Relaxed structures from a DFT study of the midpoint of the slip by 1/6[11-2] on (111) in a random fcc Cu0.25Pd0.75 alloy

They can include metastable forms and reference structures, such as a clean host or a free molecule. Learned potentials proposed many of the starting structures, and made any amorphous part.

The alloy (18 Cu and 54 Pd atoms), relaxed in r2SCAN with the slip held at 50% of its length:
72
Lattice="8.1465 -4.7034 0 0 9.4068 0 0.6789 0.392 13.3706" pbc="T T T"
Pd 4.08 5.534 1.027
Pd 5.311 -1.511 1.142
Cu 4.049 0.791 1.128
Pd 6.78 0.783 1.114
Pd 2.73 3.127 1.082
Pd 8.181 3.134 1.138
Pd 5.445 3.175 1.065
Cu 6.767 5.498 1.141
Pd 8.095 -1.622 1.156
Pd 1.35 0.764 1.156
Pd 1.412 5.493 1.153
Cu 2.733 7.85 1.169
Cu 8.141 -3.154 3.332
Cu 4.07 -0.786 3.343
Pd 2.707 1.529 3.322
Pd 5.399 1.547 3.307
Pd 4.034 3.972 3.329
Pd 6.805 3.965 3.307
Cu 2.742 6.285 3.336
Pd 5.418 6.309 3.306
Pd 6.799 -0.785 3.374
Pd 8.199 1.562 3.404
Pd 1.364 3.933 3.38
Pd 1.451 8.555 3.354
Pd 1.335 2.385 5.532
Cu 2.682 4.733 5.535
Pd 8.164 4.695 5.535
Pd 3.982 7.029 5.544
Pd 6.772 -2.339 5.556
Pd 2.725 -0.041 5.599
Pd 5.419 -0.028 5.588
Cu 8.178 0.018 5.562
Pd 4.054 2.347 5.561
Pd 6.838 2.32 5.563
Pd 5.387 4.702 5.563
Cu 1.376 7.032 5.553
Pd 8.129 -1.544 7.738
Pd 1.388 5.539 7.683
Cu 5.389 -1.562 7.776
Cu 4.089 0.74 7.781
Pd 1.414 0.772 7.789
Pd 6.779 0.751 7.767
Pd 5.416 3.117 7.796
Pd 8.19 3.127 7.785
Pd 2.748 3.159 7.756
Pd 4.085 5.55 7.819
Pd 6.763 5.529 7.814
Cu 2.744 7.849 7.778
Pd 4.091 -0.843 9.95
Cu 8.145 1.545 9.944
Pd 1.382 3.942 9.947
Pd 8.16 -3.139 10.02
Pd 6.775 -0.828 9.973
Pd 2.791 1.58 9.989
Pd 5.466 1.569 9.969
Cu 4.065 3.957 9.983
Pd 6.706 3.97 10.044
Pd 2.746 6.231 10.032
Pd 1.351 8.558 10.015
Cu 5.414 6.26 10.056
Cu 4.745 -1.994 12.24
Pd 7.487 2.739 12.217
Pd 4.744 2.819 12.201
Pd 0.708 5.108 12.222
Cu 3.445 5.099 12.248
Pd 8.76 -4.313 12.324
Pd 7.35 -2.015 12.321
Pd 3.425 0.356 12.341
Pd 6.079 0.385 12.277
Pd 2.013 2.762 12.267
Cu 6.06 5.135 12.267
Pd 2.137 7.427 12.329

The alloy (18 Cu and 54 Pd atoms), relaxed in r2SCAN with the slip held at 50% of its length:
72
Lattice="8.1461 -4.7031 0 0 9.4062 0 -0.6788 0.3919 13.3668" pbc="T T T"
Pd 7.494 -1.135 1.218
Pd 3.397 1.196 1.231
Pd 6.125 1.285 1.234
Cu 7.43 3.534 1.239
Pd 0.734 5.859 1.195
Pd 2.023 8.213 1.227
Pd 4.734 -1.187 1.312
Pd 0.675 1.19 1.263
Cu 2.026 3.543 1.335
Pd 4.621 3.563 1.262
Pd 6.084 5.845 1.255
Cu 3.389 5.882 1.346
Pd 0.674 -0.389 3.45
Pd 7.432 -2.729 3.497
Cu 3.4 -0.381 3.467
Pd 6.078 -0.363 3.487
Pd 2.113 1.979 3.452
Cu 4.741 1.95 3.456
Pd 7.467 1.971 3.462
Pd 0.733 4.324 3.461
Cu 3.396 4.326 3.47
Pd 6.018 4.26 3.48
Pd 2.097 6.694 3.476
Pd 4.726 6.65 3.571
Pd 3.443 2.803 5.638
Cu 3.436 -1.96 5.68
Cu 6.089 -1.987 5.701
Pd 2.092 0.35 5.659
Pd 4.759 0.367 5.657
Pd 7.46 0.369 5.745
Pd 0.666 2.721 5.692
Pd 6.112 2.728 5.73
Pd 2.093 5.127 5.675
Cu 4.76 5.123 5.692
Pd 7.429 5.065 5.7
Pd 0.695 7.418 5.738
Pd 4.772 -1.172 7.852
Pd 7.455 -1.148 7.91
Pd 0.702 1.141 7.919
Pd 3.445 1.205 7.919
Cu 6.155 1.202 7.933
Pd 2.02 3.545 7.932
Pd 4.823 3.535 7.926
Cu 7.467 3.458 7.932
Pd 6.139 5.837 7.889
Cu 0.629 5.892 7.937
Pd 3.394 5.874 7.855
Pd 2.028 8.187 7.884
Pd 7.501 -2.745 10.134
Pd 3.38 -0.368 10.115
Pd 6.124 -0.321 10.12
Cu 2.04 1.971 10.138
Cu 7.436 1.976 10.065
Cu 6.135 4.283 10.119
Pd 2 6.633 10.105
Pd 4.77 6.626 10.108
Pd 0.599 8.97 10.077
Pd 4.814 2.017 10.169
Pd 3.38 4.264 10.162
Pd 0.653 4.36 10.169
Pd 6.11 -1.935 12.338
Pd 2.015 0.42 12.288
Cu 7.432 0.424 12.304
Cu 3.41 2.724 12.323
Cu 6.127 2.729 12.318
Pd 4.776 4.988 12.319
Pd 0.58 7.389 12.26
Pd 4.756 0.455 12.369
Pd 0.715 2.783 12.387
Pd 7.432 5.039 12.358
Pd 3.369 7.421 12.401
Pd 2.034 5.073 12.499

The alloy (18 Cu and 54 Pd atoms), relaxed in r2SCAN with the slip held at 50% of its length:
72
Lattice="8.1461 -4.7031 0 0 9.4062 0 0 -0.7839 13.3694" pbc="T T T"
Pd 6.755 -3.939 1.186
Pd 2.702 -1.607 1.222
Pd 5.386 -1.574 1.238
Pd 1.358 0.78 1.196
Pd 4.072 0.842 1.176
Pd 6.804 0.873 1.17
Pd 0.004 3.157 1.158
Cu 2.748 3.158 1.176
Pd 5.35 3.186 1.15
Cu 8.114 3.153 1.162
Pd 1.367 5.459 1.181
Cu 4.072 5.487 1.166
Cu 5.423 0.762 3.447
Cu 4.077 3.127 3.43
Pd 6.698 3.089 3.436
Pd 1.437 3.153 3.407
Pd 2.782 5.548 3.433
Pd 1.322 7.858 3.442
Pd 8.112 -3.903 3.493
Cu 4.081 -1.553 3.495
Pd 6.768 -1.544 3.485
Pd 2.789 0.785 3.461
Pd 8.137 0.781 3.49
Pd 5.394 5.488 3.508
Pd 4.126 1.629 5.628
Pd 2.776 3.951 5.636
Cu 5.438 3.954 5.65
Cu 6.755 -3.167 5.68
Pd 2.764 -0.827 5.66
Pd 5.441 -0.807 5.655
Pd 1.344 1.547 5.68
Pd 6.793 1.557 5.727
Pd 0 3.892 5.736
Pd 8.102 3.886 5.691
Pd 1.38 6.24 5.738
Cu 4.116 6.269 5.658
Pd 5.449 -2.347 7.837
Pd 4.067 4.698 7.825
Pd 8.127 -2.331 7.89
Pd 1.381 -0.04 7.916
Pd 4.128 0.034 7.91
Cu 6.841 0.03 7.929
Pd 2.698 2.369 7.908
Pd 5.504 2.362 7.912
Cu 1.309 4.714 7.923
Pd 6.811 4.66 7.869
Cu 0.005 6.986 7.937
Pd 2.708 7.014 7.88
Pd 4.061 -1.533 10.105
Pd 6.805 -1.497 10.108
Pd 0.025 0.775 10.111
Cu 2.725 0.786 10.126
Cu 8.12 0.8 10.086
Pd 4.063 3.086 10.131
Cu 6.814 3.106 10.11
Pd 1.326 3.179 10.133
Pd 2.667 5.467 10.091
Pd 5.444 5.456 10.083
Pd 1.282 7.788 10.095
Pd 5.497 0.845 10.161
Pd 6.798 -3.109 12.326
Pd 2.707 -0.772 12.305
Cu 8.125 -0.766 12.318
Pd 5.459 -0.72 12.347
Pd 1.41 1.581 12.337
Cu 4.069 1.551 12.321
Cu 6.775 1.568 12.324
Pd 5.436 3.853 12.296
Pd 8.107 3.871 12.331
Pd 1.235 6.207 12.326
Pd 4.054 6.254 12.349
Pd 2.728 3.882 12.388

The alloy (18 Cu and 54 Pd atoms), relaxed in r2SCAN with the slip held at 50% of its length:
72
Lattice="8.1461 -4.7031 0 0 9.4062 0 0.6788 0.3919 13.3656" pbc="T T T"
Pd 6.817 0.85 1.122
Cu 2.745 3.158 1.149
Pd 1.376 5.49 1.132
Pd 5.384 -1.587 1.217
Pd 8.155 -1.531 1.159
Pd 1.349 0.824 1.178
Pd 4.07 0.805 1.161
Pd 5.376 3.139 1.172
Cu 8.114 3.157 1.178
Cu 4.07 5.47 1.176
Pd 6.75 5.465 1.215
Pd 2.672 7.845 1.152
Cu 5.428 1.526 3.337
Pd 1.422 3.935 3.348
Cu 4.052 3.933 3.279
Pd 2.753 6.294 3.329
Cu 4.082 -0.79 3.382
Pd 6.746 -0.771 3.418
Pd 2.823 1.618 3.357
Pd 8.13 1.591 3.384
Pd 1.379 8.655 3.388
Pd 8.127 -3.109 3.459
Pd 6.698 3.875 3.457
Pd 5.38 6.243 3.491
Pd 4.783 2.791 5.516
Pd 3.449 0.339 5.611
Pd 1.983 2.699 5.648
Pd 3.452 5.11 5.579
Cu 7.412 -1.989 5.682
Cu 4.801 -1.942 5.651
Pd 0.643 0.35 5.716
Pd 6.13 0.4 5.656
Pd 0.671 5.073 5.71
Cu 6.142 5.139 5.704
Pd 2.073 7.415 5.704
Pd 7.495 2.738 5.758
Pd 6.125 -1.17 7.832
Pd 4.735 5.877 7.811
Pd 7.492 -3.572 7.889
Pd 3.382 -1.207 7.855
Pd 2.069 1.144 7.903
Pd 4.804 1.218 7.88
Cu 7.523 1.197 7.929
Pd 0.663 3.546 7.873
Pd 3.385 3.543 7.86
Pd 6.172 3.535 7.905
Cu 1.99 5.886 7.89
Cu 0.687 8.155 7.941
Pd 6.121 -2.779 10.086
Pd 1.957 -0.435 10.076
Pd 4.736 -0.356 10.082
Pd 7.486 -0.332 10.098
Pd 0.708 1.952 10.107
Cu 3.409 1.974 10.099
Pd 6.174 2.015 10.15
Pd 4.744 4.264 10.117
Cu 7.489 4.278 10.112
Pd 2.011 4.357 10.1
Pd 3.344 6.648 10.065
Cu 0.651 6.673 10.067
Pd 4.729 -1.98 12.33
Pd 7.483 -1.943 12.33
Pd 3.382 0.421 12.271
Pd 6.135 0.439 12.326
Cu 4.756 2.728 12.319
Cu 7.453 2.742 12.31
Pd 2.089 2.77 12.315
Pd 6.113 5.018 12.314
Cu 0.664 5.11 12.288
Pd 1.905 7.39 12.288
Pd 0.638 9.751 12.337
Pd 3.41 5.063 12.362

The alloy (18 Cu and 54 Pd atoms), relaxed in r2SCAN with the slip held at 50% of its length:
72
Lattice="8.1461 -4.7031 0 0 9.4062 0 -0.6788 0.3919 13.3667" pbc="T T T"
Pd 1.345 0.815 1.149
Pd 6.816 0.861 1.105
Pd 0.012 3.179 1.128
Cu 2.744 3.151 1.141
Pd 1.389 5.493 1.128
Cu -0.035 7.859 1.146
Pd 5.385 -1.578 1.198
Pd 4.074 0.806 1.162
Pd 5.367 3.139 1.156
Cu 4.065 5.462 1.18
Pd 6.742 5.464 1.177
Pd 2.682 7.84 1.164
Pd 2.779 1.59 3.331
Pd 1.428 3.919 3.321
Cu 4.083 3.927 3.304
Pd 1.339 -0.772 3.367
Cu 4.077 -0.761 3.391
Pd 6.751 -0.752 3.374
Pd -0.038 1.575 3.404
Cu 5.435 1.554 3.357
Pd 6.704 3.864 3.408
Pd -0.009 6.288 3.357
Pd 2.782 6.304 3.359
Pd 5.398 6.262 3.449
Pd 4.126 2.382 5.489
Pd 2.82 4.707 5.513
Cu 5.416 4.722 5.545
Cu 4.124 -2.353 5.574
Cu 6.753 -2.347 5.571
Pd 2.745 -0.037 5.572
Pd 5.447 -0.023 5.585
Pd 1.338 2.335 5.584
Pd 0.032 4.681 5.601
Pd 1.397 7.016 5.623
Pd 6.79 2.34 5.719
Pd -0.098 9.404 5.676
Pd 4.747 -1.188 7.835
Pd 7.446 -1.151 7.834
Pd 4.867 3.507 7.822
Pd 6.163 5.824 7.768
Pd 3.377 5.876 7.808
Pd 0.726 1.172 7.917
Pd 3.467 1.197 7.867
Cu 6.154 1.175 7.931
Pd 2.035 3.559 7.859
Cu 0.592 5.911 7.89
Pd 1.982 8.209 7.873
Cu 7.474 3.465 7.962
Pd 7.477 -2.747 10.071
Pd 3.379 -0.361 10.082
Pd 6.126 -0.329 10.088
Cu 2.061 1.972 10.097
Pd 4.818 2.024 10.128
Cu 7.44 1.972 10.07
Pd 3.397 4.259 10.094
Cu 6.124 4.29 10.071
Pd 0.651 4.35 10.083
Pd 1.989 6.64 10.064
Pd 4.771 6.618 10.065
Pd 0.598 8.977 10.083
Pd 6.123 -1.938 12.305
Pd 2.029 0.415 12.271
Pd 4.778 0.448 12.314
Cu 7.456 0.412 12.273
Cu 3.396 2.726 12.305
Cu 6.097 2.747 12.29
Pd 0.729 2.764 12.291
Pd 4.75 5.016 12.293
Pd 7.421 5.052 12.31
Pd 0.554 7.392 12.286
Pd 3.372 7.421 12.33
Pd 2.052 5.055 12.351

The alloy (18 Cu and 54 Pd atoms), relaxed in r2SCAN with the slip held at 50% of its length:
72
Lattice="8.1461 -4.7031 0 0 9.4062 0 0 -0.7839 13.3709" pbc="T T T"
Pd 2.687 -1.577 1.129
Pd 1.351 0.816 1.131
Pd 4.066 0.804 1.146
Pd 6.806 0.861 1.095
Pd 5.358 3.141 1.143
Cu 8.116 3.148 1.117
Pd 0.014 3.185 1.124
Cu 2.743 3.158 1.146
Pd 1.382 5.5 1.118
Pd 6.751 -3.942 1.154
Pd 5.386 -1.582 1.179
Cu 4.072 5.463 1.171
Pd 1.355 -0.777 3.325
Pd 2.781 1.598 3.333
Cu 5.419 1.558 3.339
Pd 8.138 1.578 3.339
Pd 1.422 3.928 3.331
Cu 4.079 3.93 3.325
Pd 2.786 6.3 3.347
Pd 5.404 -3.151 3.444
Pd 8.113 -3.12 3.382
Cu 4.074 -0.769 3.358
Pd 6.746 -0.759 3.364
Pd 6.705 3.87 3.362
Pd 2.765 -0.038 5.549
Pd 5.43 -0.015 5.539
Pd 4.124 2.409 5.522
Pd 2.773 4.734 5.538
Pd 8.119 -4.732 5.574
Cu 6.766 -2.374 5.573
Cu 4.119 -2.346 5.55
Pd 8.134 -0.026 5.616
Pd 1.345 2.328 5.582
Pd 6.789 2.337 5.611
Cu 5.444 4.713 5.561
Pd 1.373 7.025 5.603
Pd 6.809 -3.94 7.731
Pd 5.46 -1.549 7.731
Pd 4.095 5.489 7.703
Pd 2.705 -1.639 7.76
Pd 8.144 -1.526 7.803
Pd 1.379 0.721 7.836
Pd 4.1 0.791 7.832
Cu 6.842 0.801 7.815
Cu 8.131 3.086 7.794
Pd 2.707 3.182 7.797
Cu 1.29 5.519 7.798
Pd 5.512 3.108 7.856
Pd 4.068 -1.504 10.042
Cu 8.131 0.782 10.031
Pd 5.432 5.446 10.041
Pd 2.659 5.483 9.994
Pd 1.277 7.815 10.006
Pd 6.806 -1.519 10.097
Pd 0.001 0.768 10.079
Cu 2.727 0.786 10.104
Pd 5.52 0.861 10.094
Pd 4.051 3.082 10.114
Cu 6.824 3.107 10.091
Pd 1.336 3.153 10.123
Pd 2.704 -0.767 12.246
Pd 1.239 6.21 12.245
Pd 6.799 -3.116 12.301
Cu 8.126 -0.758 12.282
Pd 5.448 -0.72 12.299
Pd 1.407 1.588 12.302
Cu 4.074 1.552 12.301
Cu 6.778 1.57 12.281
Pd 5.433 3.842 12.287
Pd 8.112 3.862 12.293
Pd 4.05 6.247 12.295
Pd 2.732 3.89 12.362

The alloy (18 Cu and 54 Pd atoms), relaxed in r2SCAN with the slip held at 50% of its length:
72
Lattice="8.1461 -4.7031 0 0 9.4062 0 0.6788 0.3919 13.3696" pbc="T T T"
Pd 8.168 -1.524 1.09
Pd 1.354 0.815 1.107
Pd 4.079 0.799 1.134
Pd 6.816 0.87 1.074
Cu 2.74 3.149 1.131
Pd 5.363 3.146 1.128
Cu 8.101 3.156 1.127
Pd 1.383 5.496 1.133
Pd 6.737 5.469 1.136
Pd 2.686 7.836 1.127
Pd 5.388 -1.585 1.16
Cu 4.062 5.457 1.16
Cu 4.08 -0.773 3.341
Pd 6.756 -0.76 3.334
Pd 2.783 1.592 3.309
Cu 5.423 1.558 3.321
Pd 8.136 1.581 3.34
Pd 1.424 3.921 3.321
Cu 4.075 3.934 3.309
Pd 2.782 6.301 3.348
Pd 1.35 8.631 3.321
Pd 8.113 -3.124 3.359
Pd 6.696 3.876 3.359
Pd 5.4 6.26 3.429
Pd 2.775 -0.043 5.524
Pd 5.444 -0.022 5.511
Pd 4.123 2.413 5.494
Pd 2.77 4.732 5.542
Cu 4.109 7.053 5.548
Cu 6.767 -2.38 5.553
Pd 8.14 -0.025 5.603
Pd 1.351 2.325 5.555
Pd 6.792 2.339 5.603
Cu 5.432 4.735 5.559
Pd 8.109 4.674 5.57
Pd 1.37 7.026 5.612
Pd 5.448 -1.564 7.696
Pd 6.813 5.446 7.748
Pd 4.065 5.484 7.731
Pd 8.135 -1.549 7.755
Pd 1.382 0.739 7.784
Pd 4.133 0.813 7.774
Cu 6.845 0.82 7.8
Pd 5.496 3.149 7.791
Cu 8.146 3.067 7.817
Pd 2.71 3.155 7.805
Cu 1.305 5.503 7.808
Pd 2.696 7.792 7.756
Pd 8.183 -3.134 9.99
Pd 4.047 -0.766 9.962
Pd 6.788 -0.719 9.952
Cu 2.711 1.563 9.958
Pd 5.487 1.628 10.039
Cu 8.122 1.58 9.997
Cu 6.82 3.888 9.972
Pd 1.318 3.969 10.012
Pd 2.67 6.245 9.99
Pd 5.457 6.252 9.961
Pd 1.274 8.572 9.981
Pd 4.1 3.883 10.078
Pd 3.404 0.427 12.218
Cu 7.438 2.736 12.199
Pd 2.095 2.76 12.237
Pd 6.089 4.994 12.229
Cu 0.663 5.134 12.249
Pd 4.727 -1.992 12.289
Pd 7.483 -1.939 12.264
Pd 6.154 0.433 12.284
Cu 4.769 2.729 12.334
Pd 1.911 7.407 12.296
Pd 0.642 9.755 12.3
Pd 3.384 5.067 12.358
